Relaxed structures from a DFT study of interstitial C near the interface of SiO2 on the polar faces of 4H-SiC

They can include metastable forms and reference structures, such as a clean host or a free molecule. Learned potentials proposed many of the starting structures, and made any amorphous part.

A periodic cell (C92H8O63Si120), relaxed in r2SCAN:
283
Lattice="11.0972 0 0 -0.4268 11.089 0 -0.8096 0.6209 25.9901" pbc="T T T"
Si 0.559 3.661 0.293
C 4.051 4.639 0.533
C 4.922 1.621 0.637
C 1.899 2.381 0.552
C 9.921 3.024 0.588
C 10.825 0.125 0.725
C 6.133 6.859 0.714
C 3.112 7.583 0.678
C 8.251 9.032 0.701
C 2.287 10.565 0.743
C 7.906 1.014 0.758
C 7.021 3.891 0.801
C 9.189 6.048 0.781
C 0.163 8.293 0.801
C 5.266 9.797 0.781
Si 3.616 2.905 1.207
Si 1.428 0.703 1.329
Si 5.733 5.13 1.321
C 0.985 5.21 1.298
Si 2.777 5.821 1.327
Si 7.846 7.316 1.334
Si 4.844 8.072 1.349
Si 6.997 10.311 1.285
Si 9.621 1.392 1.431
Si 6.574 2.178 1.371
Si 8.758 4.312 1.379
Si 1.867 8.825 1.361
Si 9.962 9.517 1.367
Si 4.008 11.04 1.354
Si -0.257 6.608 1.471
C 0.336 4.45 2.345
C 3.672 2.901 3.145
C 1.461 0.723 3.224
C 5.724 5.137 3.219
C 2.808 5.879 3.241
C 7.872 7.342 3.229
C 4.877 8.097 3.233
C 1.898 8.837 3.244
C 7.025 10.333 3.197
C 4.026 11.049 3.237
C 9.602 1.449 3.284
C 6.598 2.16 3.25
C 8.68 4.366 3.26
C -0.258 6.707 3.334
C 9.985 9.582 3.25
C 0.801 3.606 3.355
Si 3.187 1.202 3.847
Si 5.339 3.401 3.85
Si 10.358 4.941 3.817
Si 6.591 8.595 3.84
Si 6.161 0.446 3.865
Si 0.197 1.931 3.923
Si 8.292 2.659 3.891
Si 2.484 4.136 3.887
Si 7.426 5.62 3.863
Si 4.478 6.38 3.884
Si 1.487 7.111 3.891
Si 9.557 7.881 3.915
Si 3.603 9.329 3.875
Si 0.61 10.069 3.869
Si 8.721 10.806 3.881
C 10.446 4.89 5.739
C 6.594 8.595 5.744
C 6.169 0.442 5.759
C 3.187 1.2 5.758
C 0.205 1.928 5.792
C 8.303 2.658 5.772
C 5.322 3.406 5.755
C 2.375 4.15 5.776
C 7.449 5.627 5.756
C 4.477 6.378 5.773
C 1.498 7.103 5.776
C 9.575 7.856 5.792
C 3.61 9.329 5.771
C 0.623 10.065 5.77
C 8.726 10.798 5.769
Si 1.485 0.7 6.407
Si 9.584 1.429 6.393
Si 6.594 2.162 6.386
Si 3.63 2.911 6.413
Si 0.643 3.668 6.37
Si 8.739 4.391 6.371
Si 5.744 5.136 6.384
Si 2.778 5.879 6.41
Si -0.22 6.612 6.373
Si 7.865 7.36 6.38
Si 4.895 8.101 6.394
Si 1.909 8.831 6.401
Si 10.01 9.574 6.405
Si 7.021 10.309 6.398
Si 4.039 11.052 6.398
C 1.486 0.7 8.298
C 9.586 1.42 8.266
C 6.591 2.152 8.27
C 3.626 2.908 8.306
C 0.65 3.659 8.257
C 8.741 4.384 8.253
C 5.737 5.135 8.265
C 2.769 5.871 8.302
C -0.21 6.61 8.254
C 7.866 7.359 8.254
C 4.895 8.095 8.286
C 1.912 8.828 8.291
C 10.017 9.569 8.291
C 7.023 10.308 8.293
C 4.041 11.049 8.297
Si 9.168 6.14 8.839
Si 7.884 0.944 8.927
Si 1.916 2.43 8.933
Si 10.048 3.136 8.859
Si 7.004 3.882 8.852
Si 4.043 4.634 8.937
Si 1.058 5.375 8.921
Si 6.171 6.858 8.908
Si 3.195 7.597 8.933
Si 0.202 8.329 8.911
Si 8.304 9.074 8.915
Si 5.317 9.813 8.936
Si 2.337 10.552 8.928
Si -0.656 11.296 8.921
Si 4.894 1.676 8.956
C 10.06 3.119 10.723
C 6.995 3.87 10.704
C 9.169 6.141 10.69
C 7.888 0.945 10.839
C 1.915 2.434 10.842
C 4.047 4.632 10.842
C 1.059 5.366 10.832
C 6.173 6.852 10.804
C 3.2 7.593 10.838
C 0.2 8.319 10.803
C 8.304 9.068 10.81
C 5.318 9.809 10.84
C 2.334 10.549 10.816
C -0.659 11.299 10.814
C 4.89 1.672 10.883
Si 8.741 4.376 11.122
Si 1.48 0.699 11.427
Si 5.781 5.113 11.409
Si -0.25 6.584 11.412
Si 7.89 7.321 11.406
Si 1.903 8.823 11.435
Si 10.021 9.566 11.413
Si 9.596 1.449 11.47
Si 6.616 2.185 11.469
Si 3.61 2.922 11.515
Si 0.611 3.645 11.472
Si 2.772 5.867 11.471
Si 4.91 8.084 11.481
Si 7.03 10.301 11.456
Si 4.028 11.02 11.494
C 8.748 4.356 12.847
C 1.485 0.696 13.285
C 5.825 5.097 13.29
C -0.276 6.553 13.314
C 7.91 7.289 13.302
C 1.886 8.815 13.31
C 10.024 9.578 13.284
C 7.031 10.296 13.345
C 6.629 2.192 13.405
C 0.574 3.644 13.427
C 2.792 5.878 13.378
C 4.928 8.073 13.424
C 4.025 10.998 13.413
C 9.593 1.471 13.453
C 3.592 2.936 13.479
Si 7.646 5.457 13.82
Si 8.365 2.897 13.906
Si 10.205 4.812 13.873
Si 4.564 6.316 13.943
Si 1.428 7.092 13.915
Si 9.606 7.833 13.866
Si 0.626 10.063 13.904
Si 6.175 0.439 13.974
Si 3.171 1.163 13.985
Si 0.235 1.892 14.016
Si 5.357 3.428 13.982
Si 6.672 8.543 13.983
Si 3.565 9.234 14.048
Si 8.738 10.794 13.954
Si 2.259 4.211 14.054
C 8.729 4.428 15.172
H 1.263 7.166 15.361
O 9.552 7.961 15.498
O 6.049 0.409 15.588
O 2.966 1.037 15.619
O 5.52 3.635 15.616
O 4.807 6.178 15.574
O 7 8.574 15.617
O 0.677 10.223 15.552
O 8.742 10.531 15.588
O 0.442 1.674 15.679
O 2.014 4.484 15.672
O 3.338 8.957 15.667
Si 1.539 0.552 16.247
Si 8.498 9.018 16.154
H 8.709 4.468 16.258
Si 5.203 4.927 16.54
Si 6.238 0.711 17.146
H 10.418 1.736 17.104
Si 2.416 5.139 17.105
O 2.448 6.754 17.099
Si 3.094 8.245 17.12
O 7.458 1.757 17.289
O 3.898 4.586 17.432
O 6.297 5.285 17.67
O 8.77 8.945 17.722
O 4.906 1.404 17.767
O 4.559 8.158 17.786
O 1.216 11.491 17.85
O 10.019 1.481 17.948
O 6.119 10.371 17.858
O 2.108 9.1 18.079
O 1.514 4.577 18.322
Si 8.608 2.105 18.37
O 8.723 3.726 18.508
Si 5.601 9.04 18.634
O 8.963 6.438 18.67
Si 8.409 7.944 18.936
Si 1.482 10.308 18.957
O 6.796 8.035 19.053
Si 4.59 2.188 19.153
O 3.033 2.591 19.254
Si 5.913 5.014 19.265
O 5.537 3.451 19.399
Si 8.726 5.036 19.464
Si 1.913 3.68 19.626
O 8.147 1.375 19.744
O 0.085 9.966 19.688
H 4.859 5.894 19.759
O 4.865 9.543 19.966
O 0.562 2.93 20.117
O 7.263 5.203 20.142
O 2.512 10.659 20.177
O 4.979 1.147 20.321
O 9.08 8.505 20.281
O 9.843 4.81 20.602
Si 4.064 10.741 20.671
Si -0.995 9.62 20.841
O 2.45 4.63 20.858
Si 8.669 1.098 21.244
Si -0.482 3.519 21.216
O 9.239 10.908 21.307
O 9.55 2.402 21.651
O 1.004 6.624 21.779
O -0.251 8.951 22.124
O 7.354 0.885 22.187
Si 1.646 5.181 22.164
O 4.517 10.61 22.223
O 0.449 4.094 22.421
Si 0.109 7.526 22.783
Si 5.616 11.496 23.039
O 9.832 6.695 23.11
O 2.508 5.457 23.511
O 5.211 1.582 23.736
O 8.368 4.384 23.948
O 1.016 7.729 24.134
O 9.511 1.978 24.239
O 2.684 1.469 24.325
O 4.074 3.677 24.256
Si 9.368 5.672 24.27
O 5.054 5.973 24.32
O 3.843 8.124 24.312
O 6.634 8.223 24.307
O 2.192 9.979 24.313
O 8.695 10.327 24.331
O 6.138 10.643 24.298
O -0.047 11.365 24.297
Si 3.655 5.16 24.623
Si 4.097 2.164 24.732
O -0.353 4.958 24.796
Si 5.264 7.497 24.841
Si 2.323 8.447 24.805
Si 7.285 9.656 24.84
Si 8.492 3.058 24.918
Si 1.453 11.276 24.883
Si 9.562 11.636 24.851
O 7.202 2.084 25.321
O 8.631 6.676 25.328
H 1.323 2.735 25.499
H 6.213 4.508 25.696
H -0.663 8.868 25.696
H 4.431 10.421 25.677

A periodic cell (C92H8O63Si120, charge -2), relaxed in r2SCAN:
283
Lattice="11.0972 0 0 -0.4268 11.089 0 -0.8096 0.6209 25.9901" pbc="T T T"
C 9.953 3.043 0.498
C 4.075 4.648 0.558
C 10.842 0.118 0.722
C 7.899 1.043 0.748
C 4.91 1.646 0.661
C 6.14 6.873 0.709
C 3.126 7.626 0.658
C 8.258 9.025 0.7
C 7.019 3.901 0.811
C 9.185 6.04 0.769
C 0.188 8.211 0.808
C 5.268 9.818 0.783
C 2.257 10.632 0.76
C 1.776 2.618 1.107
C 1.067 5.034 1.092
Si 3.585 2.936 1.308
Si 8.774 4.292 1.32
Si 5.738 5.139 1.327
Si 2.738 5.816 1.274
Si 7.864 7.307 1.339
Si 4.846 8.086 1.339
Si 9.994 9.48 1.35
Si 7.006 10.326 1.269
Si 1.417 0.793 1.41
Si 9.647 1.418 1.379
Si 6.567 2.19 1.382
Si -0.163 6.428 1.423
Si 1.865 8.842 1.355
Si 3.999 11.064 1.357
C 1.395 3.832 2.043
C 3.704 2.884 3.238
C 8.765 4.359 3.226
C 5.75 5.129 3.23
C 2.823 5.914 3.216
C 7.889 7.327 3.229
C 4.896 8.091 3.231
C 1.905 8.826 3.246
C 10.011 9.531 3.243
C 7.038 10.322 3.19
C 4.036 11.04 3.247
C 1.47 0.677 3.294
C 9.62 1.412 3.256
C 6.612 2.165 3.266
C -0.218 6.577 3.297
C 0.637 3.625 3.361
Si 2.39 4.145 3.733
Si 7.47 5.594 3.834
Si 6.609 8.584 3.826
Si 8.744 10.779 3.849
Si 6.176 0.442 3.856
Si 3.201 1.198 3.872
Si 0.219 1.922 3.909
Si 8.331 2.643 3.86
Si 5.344 3.398 3.882
Si 10.469 4.846 3.89
Si 4.483 6.369 3.866
Si 1.516 7.08 3.859
Si 9.601 7.81 3.869
Si 3.614 9.316 3.864
Si 0.624 10.044 3.878
C 7.475 5.603 5.747
C 6.613 8.579 5.74
C 6.185 0.428 5.762
C 3.202 1.184 5.784
C 0.215 1.911 5.8
C 8.325 2.642 5.763
C 5.35 3.397 5.783
C 2.395 4.144 5.764
C 10.463 4.859 5.783
C 4.495 6.364 5.77
C 1.511 7.085 5.767
C 9.602 7.823 5.77
C 3.625 9.314 5.773
C 0.636 10.039 5.786
C 8.745 10.777 5.758
Si 1.496 0.683 6.398
Si 9.604 1.412 6.377
Si 6.615 2.15 6.376
Si 3.635 2.917 6.393
Si 0.686 3.648 6.362
Si 8.757 4.369 6.368
Si 5.764 5.126 6.373
Si 2.791 5.846 6.385
Si -0.198 6.588 6.366
Si 7.889 7.337 6.354
Si 4.909 8.083 6.379
Si 1.922 8.806 6.39
Si 10.026 9.547 6.386
Si 7.039 10.293 6.381
Si 4.052 11.039 6.392
C 7.883 7.343 8.245
C 1.497 0.683 8.303
C 9.597 1.402 8.265
C 6.608 2.136 8.273
C 3.64 2.894 8.31
C 0.667 3.64 8.267
C 8.751 4.366 8.261
C 5.754 5.124 8.267
C 2.783 5.861 8.302
C -0.195 6.594 8.258
C 4.91 8.081 8.285
C 1.927 8.811 8.293
C 10.028 9.549 8.287
C 7.038 10.293 8.29
C 4.056 11.032 8.302
Si 7.016 3.867 8.847
Si 9.183 6.123 8.83
Si 7.898 0.928 8.918
Si 4.906 1.663 8.944
Si 1.932 2.415 8.926
Si 10.065 3.118 8.851
Si 4.055 4.621 8.924
Si 1.076 5.358 8.911
Si 6.186 6.844 8.896
Si 3.209 7.58 8.924
Si 0.216 8.313 8.901
Si 8.317 9.057 8.902
Si 5.332 9.798 8.925
Si 2.35 10.537 8.918
Si -0.644 11.279 8.908
C 10.071 3.104 10.724
C 7.005 3.856 10.706
C 9.18 6.128 10.688
C 7.899 0.931 10.84
C 1.927 2.419 10.845
C 4.058 4.62 10.843
C 1.071 5.354 10.834
C 6.186 6.84 10.802
C 3.212 7.581 10.84
C 0.211 8.307 10.803
C 8.315 9.055 10.809
C 5.331 9.796 10.84
C 2.345 10.536 10.816
C -0.649 11.284 10.812
C 4.903 1.659 10.885
Si 8.752 4.362 11.114
Si 1.491 0.686 11.419
Si 5.791 5.101 11.401
Si -0.239 6.571 11.403
Si 7.901 7.309 11.397
Si 1.914 8.811 11.427
Si 10.032 9.553 11.405
Si 7.041 10.289 11.45
Si 9.607 1.435 11.46
Si 6.626 2.171 11.462
Si 3.621 2.91 11.507
Si 0.624 3.631 11.463
Si 2.784 5.855 11.464
Si 4.921 8.071 11.472
Si 4.04 11.008 11.484
C 8.758 4.346 12.842
C 1.493 0.685 13.283
C 5.834 5.087 13.289
C -0.267 6.542 13.312
C 7.919 7.279 13.3
C 1.894 8.805 13.308
C 10.033 9.567 13.281
C 7.038 10.286 13.346
C 6.638 2.181 13.405
C 0.583 3.634 13.427
C 2.801 5.867 13.379
C 4.936 8.063 13.424
C 4.033 10.987 13.409
C 9.602 1.46 13.452
C 3.601 2.927 13.48
Si 7.655 5.446 13.815
Si 8.374 2.887 13.901
Si 10.214 4.801 13.867
Si 4.573 6.306 13.939
Si 1.437 7.081 13.909
Si 9.614 7.822 13.86
Si 0.634 10.053 13.9
Si 8.746 10.785 13.948
Si 6.181 0.43 13.973
Si 3.18 1.153 13.977
Si 0.244 1.882 14.009
Si 5.365 3.418 13.978
Si 6.679 8.533 13.977
Si 3.572 9.225 14.042
Si 2.266 4.201 14.054
C 8.739 4.417 15.168
H 1.27 7.158 15.356
O 9.558 7.952 15.494
O 6.037 0.413 15.589
O 2.975 1.03 15.613
O 5.524 3.626 15.615
O 4.813 6.169 15.573
O 7.004 8.564 15.614
O 0.683 10.219 15.551
O 8.748 10.521 15.584
O 0.45 1.669 15.676
O 2.016 4.479 15.676
O 3.34 8.957 15.664
Si 8.502 9.008 16.146
Si 1.548 0.549 16.241
H 8.719 4.457 16.254
Si 5.204 4.918 16.537
Si 6.221 0.723 17.147
H 10.402 1.741 17.092
Si 2.418 5.136 17.109
O 2.456 6.752 17.095
Si 3.09 8.248 17.116
O 7.44 1.772 17.279
O 3.899 4.578 17.428
O 6.293 5.275 17.671
O 8.768 8.939 17.713
O 4.889 1.41 17.779
O 4.556 8.163 17.78
O 1.237 11.499 17.843
O 9.997 1.485 17.933
O 6.109 10.38 17.854
O 2.097 9.098 18.073
O 1.518 4.596 18.334
Si 8.589 2.11 18.368
O 8.71 3.731 18.511
Si 5.595 9.049 18.63
O 8.95 6.438 18.669
Si 8.405 7.948 18.935
O 6.791 8.043 19.044
Si 1.472 10.311 18.955
Si 4.57 2.19 19.172
O 3.025 2.631 19.288
Si 5.906 5.005 19.266
O 5.541 3.44 19.404
Si 8.718 5.039 19.473
O 0.052 10.004 19.647
O 8.116 1.372 19.727
Si 1.892 3.714 19.663
H 4.844 5.88 19.75
O 4.849 9.545 19.954
O 0.536 2.943 20.102
O 7.251 5.21 20.143
O 2.499 10.639 20.183
O 4.943 1.14 20.331
O 9.079 8.517 20.266
O 9.831 4.814 20.607
Si 4.051 10.728 20.693
Si 10.09 9.647 20.828
O 2.389 4.671 20.897
Si 8.618 1.102 21.244
Si -0.505 3.511 21.224
O 9.194 10.916 21.282
O 9.507 2.406 21.619
O 0.878 6.59 21.859
O 7.281 0.899 22.142
O -0.214 9.004 22.072
Si 1.576 5.177 22.241
O 4.526 10.574 22.227
O 0.423 4.038 22.433
Si 0.013 7.58 22.816
O 9.612 6.933 23.048
Si 5.588 11.501 23.066
O 2.462 5.431 23.566
O 5.103 1.533 23.733
O 8.321 4.415 23.892
O 0.981 7.843 24.11
O 9.238 1.841 24.171
Si 9.214 5.814 24.19
O 4.148 3.71 24.257
O 5.002 6.025 24.3
O 3.815 8.195 24.293
O 6.564 8.282 24.257
O 2.18 10.086 24.331
O 8.733 10.255 24.34
O 6.196 10.711 24.318
O -0.081 11.426 24.266
O 2.603 1.601 24.378
O -0.44 5.347 24.628
Si 3.646 5.162 24.665
Si 4.062 2.207 24.77
H 0.035 3.159 24.772
Si 5.223 7.54 24.836
Si 2.3 8.538 24.8
Si 7.295 9.65 24.842
Si 9.524 11.636 24.844
Si 8.426 3.083 24.884
Si 1.404 11.376 24.904
O 7.064 2.195 25.331
O 8.418 6.716 25.297
H 6.19 4.504 25.707
H -0.628 8.812 25.702
H 4.421 10.444 25.679
Si -0.151 4.182 25.855

A periodic cell (C92H8O63Si120, charge -2), relaxed in r2SCAN:
283
Lattice="11.0972 0 0 -0.4268 11.089 0 -0.8096 0.6209 25.9901" pbc="T T T"
C 1.949 2.253 0.309
Si 0.659 3.612 0.384
C 4.033 4.655 0.54
C 4.913 1.631 0.637
C 9.934 3.026 0.633
C 10.821 0.112 0.728
C 6.135 6.854 0.723
C 3.15 7.614 0.669
C 8.253 9.024 0.707
C 2.3 10.536 0.723
C 7.909 1.012 0.784
C 7.013 3.888 0.817
C 9.198 6.039 0.803
C 0.162 8.273 0.822
C 5.282 9.805 0.789
C 1.032 5.303 1.149
Si 3.487 2.932 1.206
Si 1.446 0.704 1.266
Si 5.71 5.121 1.327
Si 2.734 5.862 1.305
Si 7.855 7.301 1.336
Si 4.854 8.081 1.347
Si 7.006 10.314 1.295
Si 4.009 11.049 1.343
Si 6.555 2.173 1.373
Si 8.754 4.302 1.377
Si 1.874 8.812 1.35
Si 9.971 9.503 1.366
Si 9.627 1.396 1.45
Si -0.211 6.553 1.487
C 1.22 4.031 2.069
C 1.457 0.742 3.189
C 3.629 2.89 3.16
C 5.718 5.133 3.229
C 2.816 5.936 3.239
C 7.871 7.339 3.236
C 4.884 8.102 3.238
C 1.889 8.843 3.242
C 7.022 10.33 3.209
C 4.018 11.051 3.236
C 9.593 1.426 3.302
C 6.583 2.171 3.26
C 8.724 4.384 3.267
C 9.985 9.562 3.255
C 0.563 3.724 3.419
C -0.256 6.632 3.352
Si 2.336 4.171 3.698
Si 3.173 1.215 3.835
Si 5.292 3.399 3.847
Si 6.59 8.595 3.838
Si 0.608 10.088 3.843
Si 6.153 0.452 3.859
Si 0.2 1.976 3.882
Si 8.295 2.664 3.881
Si 7.431 5.611 3.852
Si 4.466 6.382 3.88
Si 1.493 7.102 3.876
Si 9.569 7.848 3.902
Si 3.597 9.33 3.862
Si 8.72 10.797 3.879
Si 10.409 4.912 3.951
C 6.161 0.445 5.763
C 3.176 1.205 5.759
C 0.198 1.938 5.784
C 8.296 2.665 5.779
C 5.313 3.411 5.762
C 2.373 4.165 5.757
C 10.419 4.901 5.83
C 7.442 5.627 5.761
C 4.474 6.385 5.78
C 1.487 7.109 5.782
C 9.572 7.857 5.795
C 6.591 8.598 5.75
C 3.604 9.333 5.771
C 0.617 10.076 5.763
C 8.72 10.799 5.777
Si 1.475 0.713 6.389
Si 9.585 1.438 6.378
Si 6.583 2.17 6.375
Si 3.604 2.937 6.384
Si 0.661 3.678 6.357
Si 8.722 4.395 6.392
Si 5.733 5.14 6.375
Si 2.768 5.864 6.386
Si -0.225 6.622 6.389
Si 7.861 7.36 6.371
Si 4.887 8.103 6.385
Si 1.9 8.834 6.386
Si 10.007 9.578 6.392
Si 7.015 10.313 6.39
Si 4.026 11.06 6.386
C 1.478 0.705 8.299
C 9.579 1.426 8.267
C 6.583 2.156 8.274
C 3.618 2.91 8.306
C 0.645 3.661 8.268
C 8.724 4.386 8.28
C 5.729 5.138 8.27
C 2.76 5.879 8.306
C -0.216 6.62 8.276
C 7.86 7.362 8.258
C 4.888 8.101 8.29
C 1.904 8.836 8.293
C 10.012 9.574 8.293
C 7.016 10.313 8.297
C 4.033 11.052 8.298
Si 9.161 6.144 8.841
Si -0.235 0.213 8.912
Si 7.878 0.95 8.918
Si 4.883 1.682 8.945
Si 1.911 2.436 8.926
Si 10.044 3.14 8.856
Si 6.991 3.884 8.856
Si 4.031 4.637 8.925
Si 1.054 5.378 8.916
Si 6.162 6.861 8.9
Si 3.186 7.6 8.924
Si 0.198 8.337 8.91
Si 8.298 9.078 8.907
Si 5.309 9.819 8.928
Si 2.329 10.559 8.919
C 10.053 3.122 10.729
C 6.985 3.872 10.714
C 9.161 6.145 10.698
C 7.882 0.949 10.842
C 1.909 2.436 10.848
C 4.039 4.636 10.845
C 1.053 5.37 10.839
C 6.166 6.856 10.807
C 3.193 7.599 10.841
C 0.195 8.326 10.811
C 8.299 9.072 10.812
C 5.313 9.814 10.843
C 2.328 10.554 10.819
C -0.665 11.303 10.817
C 4.885 1.675 10.887
Si 8.734 4.379 11.119
Si 1.474 0.704 11.424
Si 5.771 5.117 11.405
Si -0.256 6.589 11.409
Si 7.883 7.326 11.401
Si 1.898 8.829 11.432
Si 10.015 9.572 11.41
Si 9.59 1.453 11.465
Si 6.608 2.187 11.466
Si 3.604 2.925 11.509
Si 0.606 3.648 11.467
Si 2.766 5.872 11.465
Si 4.903 8.089 11.474
Si 7.025 10.306 11.451
Si 4.022 11.026 11.489
C 8.742 4.36 12.847
C 1.479 0.699 13.29
C 5.818 5.102 13.293
C -0.282 6.557 13.318
C 7.904 7.294 13.305
C 1.882 8.82 13.315
C 10.018 9.582 13.287
C 7.027 10.3 13.346
C 6.624 2.195 13.41
C 0.569 3.648 13.433
C 2.787 5.883 13.38
C 4.923 8.078 13.426
C 4.02 11.003 13.418
C 9.588 1.474 13.46
C 3.587 2.939 13.485
Si 7.64 5.461 13.818
Si 8.359 2.901 13.906
Si 10.199 4.816 13.872
Si 4.559 6.322 13.94
Si 1.423 7.096 13.914
Si 9.6 7.837 13.864
Si 0.62 10.066 13.905
Si 6.172 0.442 13.973
Si 3.165 1.166 13.987
Si 0.231 1.895 14.016
Si 5.351 3.432 13.981
Si 6.666 8.547 13.981
Si 3.561 9.239 14.048
Si 8.732 10.798 13.954
Si 2.255 4.215 14.051
C 8.723 4.432 15.173
H 1.26 7.17 15.361
O 9.545 7.962 15.499
O 6.057 0.408 15.591
O 2.959 1.035 15.624
O 5.517 3.643 15.618
O 4.804 6.188 15.575
O 6.992 8.577 15.619
O 0.67 10.224 15.556
O 8.735 10.532 15.592
O 0.439 1.675 15.683
O 2.017 4.491 15.673
O 3.34 8.967 15.674
Si 8.491 9.018 16.153
Si 1.532 0.551 16.252
H 8.702 4.473 16.259
Si 5.204 4.938 16.538
Si 6.238 0.716 17.147
H 10.414 1.746 17.085
Si 2.418 5.149 17.102
O 2.452 6.764 17.099
Si 3.096 8.255 17.124
O 7.459 1.758 17.3
O 3.901 4.6 17.432
O 6.299 5.299 17.667
O 8.763 8.941 17.722
O 4.902 1.414 17.751
O 4.558 8.168 17.799
O 10.022 1.489 17.933
O 6.112 10.378 17.869
O 1.207 11.484 17.856
O 2.111 9.105 18.087
O 1.513 4.588 18.314
Si 8.614 2.103 18.379
O 8.72 3.725 18.514
O 8.959 6.437 18.674
Si 5.598 9.05 18.652
Si 8.408 7.945 18.943
Si 1.483 10.309 18.973
Si 4.589 2.196 19.14
O 6.794 8.042 19.062
O 3.033 2.603 19.235
Si 5.917 5.021 19.262
O 5.54 3.457 19.379
Si 8.731 5.033 19.476
Si 1.916 3.695 19.623
O 8.172 1.361 19.747
O 0.099 9.947 19.714
H 4.863 5.898 19.757
O 4.865 9.554 19.985
O 0.565 2.937 20.093
O 7.264 5.205 20.142
O 2.522 10.676 20.178
O 4.988 1.157 20.299
O 9.083 8.505 20.281
O 9.851 4.804 20.604
Si 4.071 10.761 20.692
O 2.463 4.646 20.839
Si -0.983 9.598 20.874
Si -0.462 3.517 21.221
Si 8.689 1.09 21.258
O 9.259 10.899 21.311
O 9.572 2.396 21.639
O 0.989 6.611 21.772
O -0.264 8.91 22.148
O 7.366 0.876 22.173
Si 1.667 5.187 22.169
O 4.521 10.656 22.235
O 0.493 4.072 22.401
Si 0.104 7.481 22.823
O 9.84 6.642 23.142
Si 5.635 11.527 23.065
O 2.54 5.485 23.486
O 5.277 1.652 23.733
O 8.308 4.378 23.983
O 1.032 7.677 24.148
O 9.495 1.97 24.236
O 4.002 3.664 24.243
O 2.79 1.353 24.253
Si 9.39 5.61 24.326
O 5.052 5.955 24.334
O 3.856 8.117 24.301
O 6.634 8.219 24.312
O 2.145 9.928 24.258
O 8.698 10.324 24.328
O 6.146 10.638 24.294
O -0.04 11.377 24.289
Si 4.114 2.159 24.745
Si 3.64 5.154 24.652
O -0.398 4.788 24.774
Si 2.334 8.428 24.813
Si 5.267 7.482 24.855
Si 7.293 9.649 24.852
Si 1.468 11.246 24.864
Si 9.566 11.642 24.859
Si 8.514 3.068 24.967
H 1.424 2.525 25.305
O 7.227 2.069 25.352
O 8.66 6.664 25.352
H 6.218 4.505 25.712
H -0.673 8.823 25.719
H 4.445 10.423 25.685
